Relaxed point defects in Ho2HgO4 (C2/m)

Each is one defect in a periodic cell, named by the atoms that it adds and removes. Nearby atoms may have rearranged, and its site needn't be the most stable one. Unless it was free, the lattice is the bulk crystal's, which may come from another functional.

One O vacancy (Hg10Ho20O39), loosely relaxed in r2SCAN:
69
Lattice="-5.3864 0 8.4354 -6.7385 8.9498 0.0096 -6.7385 -8.9498 0.0096" pbc="T T T"
O -4.294 -3.551 0.49
O -11.015 -1.832 0.478
O -4.298 -0.103 0.514
O -10.919 1.897 0.492
O -4.328 3.667 0.502
Hg -12.823 -1.859 1.34
Hg -6.14 -0.046 1.291
Hg -12.827 1.901 1.325
Hg -6.091 -3.58 1.401
Hg -6.106 3.629 1.422
Ho -10.008 0.031 1.633
Ho -9.991 -3.591 1.737
Ho -3.202 -1.79 1.699
Ho -3.233 1.796 1.684
Ho -9.968 3.608 1.724
O -7.865 0.017 2.297
O -7.826 -7.098 2.434
O -7.832 -3.595 2.413
O -7.837 3.61 2.436
O -7.78 7.13 2.382
O -9.748 -1.752 2.94
O -9.746 1.782 2.948
O -9.764 -5.365 2.992
O -9.734 5.398 2.987
O -2.932 -0.035 3.08
O -5.289 -1.832 3.184
O -5.306 1.806 3.164
O -11.988 -3.538 3.349
O -12.007 0.003 3.278
O -11.981 3.579 3.333
Ho -14.242 0.029 3.742
Ho -7.659 -5.349 3.922
Ho -7.652 -1.786 3.876
Ho -7.641 1.81 3.889
Ho -7.643 5.364 3.945
Ho -4.703 0.025 4.397
Ho -11.215 -5.439 4.629
Ho -11.176 -1.787 4.562
Ho -11.198 1.798 4.559
Ho -11.236 5.382 4.577
O -6.897 -0.005 5.056
O -6.831 -3.517 5.189
O -13.942 -1.646 5.237
O -13.853 1.692 5.236
O -6.854 3.559 5.188
O -9.132 -1.747 5.509
O -9.147 1.76 5.484
O -9.137 5.265 5.548
O -9.095 -5.201 5.559
O -10.591 -7.385 5.682
O -10.876 7.302 5.92
O -11.063 -3.547 6.081
O -11.084 0.009 6.084
O -11.051 3.537 6.071
Ho -8.858 -3.47 6.813
Ho -15.603 -1.964 6.824
Ho -8.879 0.051 6.832
Ho -15.569 1.973 6.814
Ho -8.835 3.469 6.819
Hg -5.913 -1.676 7.033
Hg -12.856 -0.002 7.029
Hg -12.763 -3.638 7.117
Hg -12.738 3.659 7.12
Hg -5.779 1.183 7.317
O -14.736 -0.011 7.793
O -14.556 -3.609 8.029
O -7.75 -1.776 7.99
O -8.028 1.791 8.021
O -14.521 3.704 8.034

One O vacancy (Hg10Ho20O39, charge +1, atomic moments summing to 0.8 μB), relaxed in r2SCAN:
69
Lattice="-5.3864 0 8.4354 -6.7385 8.9498 0.0096 -6.7385 -8.9498 0.0096" pbc="T T T"
O -4.267 -3.522 0.49
O -11.021 -1.859 0.481
O -4.257 -0.047 0.525
O -10.947 1.862 0.494
O -4.295 3.567 0.5
Hg -6.121 -7.032 1.252
Hg -12.822 -1.89 1.348
Hg -6.117 -0.029 1.288
Hg -6.075 -3.58 1.392
Hg -6.087 3.579 1.412
Ho -10.009 0.013 1.644
Ho -9.972 -3.607 1.728
Ho -3.196 -1.788 1.707
Ho -3.206 1.779 1.7
Ho -9.97 3.602 1.726
O -7.845 0.004 2.303
O -7.807 -7.122 2.413
O -7.815 -3.606 2.414
O -7.823 3.609 2.428
O -7.783 7.12 2.381
O -9.741 -1.775 2.937
O -9.739 1.775 2.944
O -9.746 -5.385 2.986
O -9.738 5.393 2.988
O -2.922 -0.025 3.134
O -5.287 -1.82 3.211
O -5.291 1.805 3.194
O -11.988 -3.561 3.349
O -11.988 -0.008 3.277
O -11.981 3.572 3.335
Ho -14.215 0.013 3.749
Ho -7.65 -5.364 3.924
Ho -7.654 -1.799 3.871
Ho -7.657 1.801 3.879
Ho -7.652 5.363 3.94
Ho -4.721 0.011 4.401
Ho -11.222 -5.391 4.594
Ho -11.179 -1.793 4.563
Ho -11.197 1.788 4.554
Ho -11.247 5.369 4.576
O -6.908 0.006 5.111
O -6.85 -3.533 5.205
O -13.923 -1.666 5.231
O -13.875 1.674 5.237
O -6.861 3.543 5.207
O -9.129 -1.757 5.508
O -9.149 1.761 5.497
O -9.123 -5.244 5.553
O -9.154 5.266 5.55
O -10.749 -7.382 5.837
O -10.896 7.334 5.967
O -11.059 -3.544 6.079
O -11.085 -0.002 6.088
O -11.065 3.534 6.074
Ho -8.851 -3.492 6.798
Ho -15.593 -1.967 6.833
Ho -8.877 0.021 6.802
Ho -15.575 1.959 6.832
Ho -8.868 3.487 6.806
Hg -5.922 -1.649 7.025
Hg -12.856 -0.01 7.034
Hg -12.755 -3.642 7.13
Hg -5.873 1.766 7.094
Hg -12.751 3.627 7.126
O -14.742 -0.018 7.792
O -14.565 -3.617 8.022
O -7.719 -1.748 7.98
O -7.88 1.753 7.99
O -14.543 3.658 8.029

One O vacancy (Hg24Ho48O95, charge +2), relaxed in r2SCAN:
167
Lattice="-13.4769 0 0.0193 5.3864 -10.7397 -8.4354 -5.3864 -10.7397 8.4354" pbc="T T T"
O 1.129 -10.74 -7.923
Hg -0.722 -10.74 -7.132
Ho -4.581 -10.74 -6.792
Ho 2.164 -12.531 -6.742
Ho 2.164 -8.948 -6.742
O -9.147 -12.552 -6.083
O -2.428 -10.74 -6.08
O -9.147 -8.927 -6.083
O 2.39 -14.305 -5.494
O -4.352 -12.52 -5.512
O -4.352 -8.959 -5.512
O 2.389 -7.174 -5.494
O 2.456 -10.74 -5.281
O 0.11 -12.546 -5.22
O -6.611 -10.739 -5.152
O 0.111 -8.933 -5.22
O -6.624 -14.274 -5.111
O -6.624 -7.205 -5.112
Ho -8.828 -10.74 -4.694
Ho -2.272 -12.553 -4.575
Ho -2.272 -8.926 -4.576
Ho -9.016 -14.323 -4.516
Ho -9.016 -7.156 -4.515
Ho 0.65 -10.74 -4.034
Ho -5.856 -16.098 -3.876
Ho 0.878 -14.333 -3.9
Ho -5.795 -12.533 -3.892
Ho -5.795 -8.946 -3.892
Ho 0.878 -7.146 -3.9
Ho -5.856 -5.381 -3.876
O -1.475 -14.291 -3.259
O -1.533 -10.74 -3.315
O -1.475 -7.188 -3.259
O -8.245 -16.101 -3.238
O -8.548 -12.401 -3.212
O -8.549 -9.078 -3.211
O -8.244 -5.378 -3.238
O -3.742 -16.089 -2.918
O -10.526 -14.394 -2.898
O -3.748 -12.526 -2.939
O -3.748 -8.954 -2.939
O -10.526 -7.085 -2.898
O -3.743 -5.39 -2.918
O 1.221 -12.34 -2.468
O 1.22 -9.139 -2.468
O -5.662 -17.894 -2.393
O 1.05 -16.133 -2.4
O -5.675 -14.287 -2.374
O -5.698 -10.74 -2.378
O -5.675 -7.192 -2.374
O 1.05 -5.346 -2.4
O -5.662 -3.585 -2.393
Ho -3.502 -17.902 -1.685
Ho -10.262 -16.175 -1.663
Ho -3.471 -14.314 -1.674
Ho -3.486 -10.74 -1.69
Ho -3.471 -7.166 -1.674
Ho -10.262 -5.304 -1.663
Ho -3.502 -3.578 -1.685
Ho -10.209 -12.698 -1.599
Ho -10.21 -8.781 -1.599
Hg -0.661 -19.7 -1.391
Hg -7.38 -17.914 -1.362
Hg -0.654 -16.134 -1.356
Hg -0.536 -12.459 -1.416
Hg -7.459 -10.739 -1.408
Hg -0.536 -9.019 -1.416
Hg -0.654 -5.345 -1.356
Hg -7.38 -3.565 -1.362
Hg -0.661 -1.779 -1.391
Hg -7.382 -14.353 -1.34
Hg -7.382 -7.126 -1.34
O -9.345 -10.739 -0.643
O -2.337 -12.525 -0.495
O -2.337 -8.955 -0.495
O -2.437 -19.697 -0.446
O -9.169 -17.918 -0.449
O -2.438 -16.111 -0.442
O -9.183 -14.355 -0.435
O -9.183 -7.125 -0.435
O -2.439 -5.369 -0.442
O -9.169 -3.561 -0.449
O -2.437 -1.782 -0.446
O -11.023 -19.686 0.442
O -4.286 -14.298 0.439
O -4.265 -10.74 0.419
O -4.286 -7.181 0.439
O -11.023 -1.793 0.442
O -4.282 -17.927 0.462
O -11.047 -16.133 0.47
O -11.036 -12.585 0.476
O -11.037 -8.894 0.476
O -11.047 -5.345 0.47
O -4.283 -3.552 0.462
Hg -12.82 -19.629 1.317
Hg -6.073 -10.74 1.306
Hg -12.82 -1.85 1.317
Hg -6.085 -17.893 1.35
Hg -12.833 -16.131 1.39
Hg -6.073 -14.306 1.367
Hg -12.825 -12.556 1.382
Hg -12.825 -8.923 1.382
Hg -6.074 -7.173 1.367
Hg -12.833 -5.348 1.39
Hg -6.085 -3.586 1.35
Ho -9.958 -17.898 1.67
Ho -3.234 -16.111 1.682
Ho -9.979 -14.341 1.726
Ho -3.203 -12.53 1.654
Ho -9.993 -10.739 1.671
Ho -3.203 -8.95 1.654
Ho -9.979 -7.138 1.726
Ho -3.234 -5.368 1.682
Ho -9.958 -3.581 1.67
O -7.811 -10.74 2.306
O -7.808 -17.89 2.381
O -14.55 -16.128 2.422
O -7.803 -14.339 2.387
O -14.536 -12.536 2.407
O -14.537 -8.943 2.407
O -7.803 -7.14 2.387
O -14.55 -5.352 2.422
O -7.808 -3.589 2.382
O -2.984 -14.317 2.912
O -9.721 -12.519 2.923
O -2.978 -10.74 2.898
O -9.721 -8.959 2.923
O -2.984 -7.162 2.912
O -9.738 -16.136 2.952
O -9.738 -5.343 2.952
O -5.237 -12.528 3.224
O -11.954 -10.74 3.241
O -5.237 -8.951 3.224
O -5.223 -16.122 3.257
O -11.957 -14.331 3.267
O -11.957 -7.148 3.267
O -5.223 -5.357 3.257
Ho -7.623 -16.108 3.902
Ho -14.362 -14.32 3.906
Ho -7.626 -12.524 3.879
Ho -14.358 -10.74 3.894
Ho -7.626 -8.955 3.879
Ho -14.362 -7.16 3.906
Ho -7.623 -5.371 3.902
Ho -4.501 -14.304 4.516
Ho -11.225 -12.528 4.541
Ho -4.498 -10.74 4.499
Ho -11.225 -8.951 4.541
Ho -4.501 -7.175 4.516
O -6.897 -10.74 5.14
O -6.898 -14.316 5.159
O -13.619 -12.527 5.18
O -13.619 -8.952 5.18
O -6.898 -7.164 5.159
O -15.878 -14.301 5.501
O -9.129 -12.528 5.502
O -15.873 -10.74 5.489
O -9.129 -8.951 5.502
O -15.878 -7.179 5.501
O -4.327 -12.518 6.017
O -11.049 -10.74 6.047
O -4.328 -8.961 6.017
Ho -15.632 -12.514 6.739
Ho -15.632 -8.965 6.739
Ho -8.888 -10.74 6.752
Hg -12.782 -10.74 7.05
O -14.566 -10.74 7.972

One O vacancy (Hg10Ho20O39, charge +2), relaxed in HSE06:
69
Lattice="-5.3864 0 8.4354 -6.7385 8.9498 0.0096 -6.7385 -8.9498 0.0096" pbc="T T T"
O -4.284 -3.516 0.463
O -11.034 -1.866 0.459
O -4.243 -0.001 0.491
O -11.035 1.866 0.459
O -4.283 3.516 0.463
Hg -12.82 -1.892 1.334
Hg -6.098 -0.005 1.254
Hg -12.821 1.884 1.335
Hg -6.071 -3.567 1.379
Hg -6.071 3.559 1.378
Ho -9.987 -0.001 1.597
Ho -9.961 -3.612 1.682
Ho -3.198 -1.782 1.667
Ho -3.2 1.781 1.668
Ho -9.961 3.611 1.682
O -7.826 -0.001 2.249
O -7.793 -7.128 2.335
O -7.791 7.128 2.334
O -7.813 -3.616 2.369
O -7.812 3.615 2.369
O -9.751 -5.391 2.943
O -9.736 -1.775 2.888
O -9.736 1.775 2.888
O -9.75 5.392 2.942
O -2.935 -0.001 3.114
O -5.289 -1.807 3.189
O -5.286 1.806 3.187
O -11.982 -3.557 3.306
O -12.002 0 3.257
O -11.98 3.557 3.305
Ho -14.231 0 3.721
Ho -7.668 -1.804 3.827
Ho -7.668 1.803 3.827
Ho -7.685 -5.366 3.901
Ho -7.685 5.366 3.9
Ho -4.743 -0.001 4.36
Ho -11.264 -5.356 4.53
Ho -11.177 -1.784 4.512
Ho -11.176 1.785 4.512
Ho -11.264 5.357 4.529
O -6.924 0 5.059
O -6.892 -3.554 5.156
O -13.985 -1.668 5.196
O -13.987 1.666 5.196
O -6.893 3.553 5.157
O -9.193 -5.266 5.515
O -9.148 -1.758 5.468
O -9.148 1.758 5.468
O -9.192 5.266 5.515
O -10.947 -7.338 5.948
O -10.945 7.338 5.947
O -11.097 -3.527 6.043
O -11.097 3.528 6.042
O -11.117 0 6.05
Ho -8.899 -3.501 6.755
Ho -15.635 -1.97 6.804
Ho -8.911 0 6.751
Ho -15.636 1.971 6.804
Ho -8.898 3.502 6.755
Hg -5.971 -1.704 6.962
Hg -12.901 0.005 6.956
Hg -5.972 1.711 6.962
Hg -12.795 -3.59 7.06
Hg -12.795 3.6 7.059
O -14.767 0 7.734
O -7.746 -1.757 7.921
O -7.747 1.756 7.922
O -14.581 -3.617 7.962
O -14.581 3.617 7.962

One O vacancy (Hg10Ho20O39, charge +1, atomic moments summing to 0.7 μB), relaxed in HSE06:
69
Lattice="-5.3864 0 8.4354 -6.7385 8.9498 0.0096 -6.7385 -8.9498 0.0096" pbc="T T T"
O -10.927 -1.655 0.447
O -10.928 1.655 0.447
O -4.288 -3.578 0.466
O -4.308 0 0.512
O -4.288 3.579 0.466
Hg -6.131 -0.005 1.347
Hg -6.064 -3.561 1.38
Hg -12.741 -1.757 1.367
Hg -12.743 1.75 1.366
Hg -6.065 3.553 1.379
Ho -9.941 -3.582 1.694
Ho -3.195 -1.778 1.689
Ho -3.196 1.779 1.69
Ho -9.941 3.583 1.695
Ho -10.066 0.001 1.906
O -7.728 -7.168 2.382
O -7.79 -3.556 2.384
O -7.859 0.002 2.366
O -7.79 3.558 2.384
O -7.728 7.17 2.382
O -9.699 -5.374 2.917
O -9.699 5.377 2.917
O -9.743 -1.831 3.003
O -2.934 0.001 2.995
O -9.743 1.832 3.003
O -5.208 -1.777 3.242
O -5.207 1.781 3.243
O -11.975 -3.577 3.268
O -11.906 0.001 3.296
O -11.974 3.581 3.267
Ho -7.612 -5.346 3.867
Ho -7.629 -1.787 3.917
Ho -14.355 0.001 3.938
Ho -7.629 1.789 3.916
Ho -7.611 5.348 3.867
Ho -11.245 -5.358 4.511
Ho -4.511 0.002 4.534
Ho -11.244 5.361 4.51
Ho -11.233 -1.803 4.621
Ho -11.233 1.805 4.622
O -6.859 0.001 5.134
O -6.893 -3.569 5.155
O -13.666 -1.799 5.22
O -13.662 1.8 5.219
O -6.891 3.57 5.155
O -9.149 -5.321 5.473
O -9.139 -1.77 5.541
O -9.138 1.773 5.541
O -9.149 5.322 5.472
O -15.798 0.002 5.664
O -11.075 -7.134 6.023
O -11.074 7.137 6.021
O -11.073 -3.594 6.068
O -11.11 0.002 6.076
O -11.073 3.597 6.068
Ho -15.684 -1.907 6.701
Ho -15.685 1.91 6.702
Ho -8.907 -3.551 6.77
Ho -8.963 0.002 6.807
Ho -8.907 3.555 6.77
Hg -6.055 -1.776 7.037
Hg -6.056 1.788 7.038
Hg -12.796 -3.59 7.073
Hg -12.996 0.009 7.067
Hg -12.796 3.604 7.073
O -14.587 -3.587 7.969
O -7.815 -1.773 7.985
O -7.816 1.775 7.985
O -14.587 3.59 7.97

One O vacancy (Hg10Ho20O39), loosely relaxed in HSE06:
69
Lattice="-5.3864 0 8.4354 -6.7385 8.9498 0.0096 -6.7385 -8.9498 0.0096" pbc="T T T"
O -10.921 -1.664 0.44
O -10.92 1.663 0.442
O -4.296 -3.574 0.465
O -4.301 0.001 0.517
O -4.295 3.576 0.465
Hg -6.07 -3.549 1.384
Hg -12.733 -1.755 1.357
Hg -6.118 -0.005 1.386
Hg -12.735 1.748 1.354
Hg -6.071 3.542 1.382
Ho -9.955 -3.572 1.706
Ho -3.189 -1.778 1.684
Ho -3.19 1.779 1.684
Ho -9.955 3.576 1.705
Ho -10.003 -0.002 1.866
O -7.732 -7.163 2.347
O -7.731 7.167 2.348
O -7.796 -3.537 2.386
O -7.797 3.539 2.385
O -7.833 -0.002 2.451
O -9.696 -5.373 2.913
O -9.696 5.376 2.913
O -9.751 -1.819 3.001
O -2.93 0.001 2.971
O -9.749 1.819 2.999
O -11.971 -3.595 3.244
O -11.97 3.597 3.242
O -5.201 -1.787 3.262
O -11.924 0.002 3.254
O -5.202 1.789 3.262
Ho -7.612 -5.355 3.862
Ho -7.638 -1.784 3.93
Ho -14.346 0.001 3.933
Ho -7.635 1.784 3.929
Ho -7.61 5.357 3.862
Ho -11.232 -5.358 4.516
Ho -4.486 0.001 4.536
Ho -11.232 5.361 4.516
Ho -11.246 -1.76 4.634
Ho -11.246 1.763 4.634
O -13.673 1.828 5.147
O -6.881 -3.577 5.157
O -13.677 -1.826 5.152
O -6.842 0.001 5.157
O -6.878 3.578 5.155
O -9.144 -5.326 5.479
O -9.134 -1.784 5.543
O -9.133 1.787 5.541
O -9.143 5.326 5.479
O -15.823 0.002 5.615
O -11.064 -7.139 6.04
O -11.129 0.002 6.046
O -11.063 7.14 6.039
O -11.076 -3.583 6.062
O -11.077 3.586 6.062
Ho -15.638 -1.882 6.688
Ho -15.64 1.885 6.691
Ho -8.908 -3.56 6.769
Ho -9.03 0.002 6.792
Ho -8.909 3.562 6.77
Hg -6.06 -1.768 7.034
Hg -6.061 1.779 7.034
Hg -12.798 -3.575 7.07
Hg -12.8 3.585 7.069
Hg -13.092 0.015 7.316
O -14.585 -3.601 7.976
O -7.825 -1.777 7.979
O -7.826 1.781 7.979
O -14.587 3.606 7.976
